Relaxed surfaces of V3Te2Br4 (P-3m1)

Miller indices refer to the conventional cell with roughly a = 3.8 Å, c = 37.5 Å. A slab's termination, or an adsorbate's site, needn't be the most stable one. Unless it was free, the lattice is the bulk crystal's, which may come from another functional.

A (0001) slab (16 Br, 8 Te and 12 V atoms), relaxed in r2SCAN+rVV10 with the first 24 atoms held:
36
Lattice="3.727 0 0 0 6.38 0 0 0 49.9748" pbc="T T F"
Br 0 1.869 13.545
Br 1.863 5.059 13.545
V 1.863 2.917 15.063
V 0 6.107 15.063
Br 1.863 0.774 16.578
Br 0 3.964 16.578
Te 0 1.81 20.005
Te 1.863 5 20.005
V 1.863 2.844 21.704
V 0 6.034 21.704
Te 1.863 0.686 23.376
Te 0 3.876 23.376
Te 0 1.721 26.599
Te 1.863 4.911 26.599
V 1.863 2.753 28.271
V 0 5.943 28.271
Te 1.863 0.597 29.97
Te 0 3.787 29.97
Br 0 1.633 33.397
Br 1.863 4.823 33.397
V 1.863 2.68 34.912
V 0 5.87 34.912
Br 1.863 0.538 36.43
Br 0 3.728 36.43
Br 0 1.921 7.28
Br 1.863 5.111 7.28
V 1.863 2.969 8.797
V 0 6.159 8.797
Br 1.863 0.827 10.314
Br 0 4.017 10.314
Br 0 1.581 39.661
Br 1.863 4.771 39.661
V 1.863 2.628 41.178
V 0 5.818 41.178
Br 1.863 0.486 42.695
Br 0 3.676 42.695

A (0001) slab (16 Br, 8 Te and 12 V atoms), relaxed in r2SCAN+rVV10 with the first 24 atoms held:
36
Lattice="3.727 0 0 0 6.38 0 0 0 49.9851" pbc="T T F"
Br 0 2.024 14.078
Br 1.863 5.214 14.078
V 1.863 3.072 15.593
V 0 6.262 15.593
Br 1.863 0.929 17.11
Br 0 4.119 17.11
Br 0 1.972 20.342
Br 1.863 5.162 20.342
V 1.863 3.02 21.858
V 0 6.21 21.858
Br 1.863 0.878 23.376
Br 0 4.068 23.376
Br 0 1.921 26.61
Br 1.863 5.111 26.61
V 1.863 2.969 28.127
V 0 6.159 28.127
Br 1.863 0.827 29.644
Br 0 4.017 29.644
Br 0 1.869 32.875
Br 1.863 5.059 32.875
V 1.863 2.917 34.392
V 0 6.107 34.392
Br 1.863 0.774 35.907
Br 0 3.964 35.907
Te 0 2.118 7.262
Te 1.863 5.308 7.262
V 1.863 3.154 8.959
V 0 6.344 8.959
Te 1.863 1.001 10.646
Te 0 4.191 10.646
Te 0 1.798 39.339
Te 1.863 4.988 39.339
V 1.863 2.834 41.027
V 0 6.024 41.027
Te 1.863 0.681 42.724
Te 0 3.871 42.724
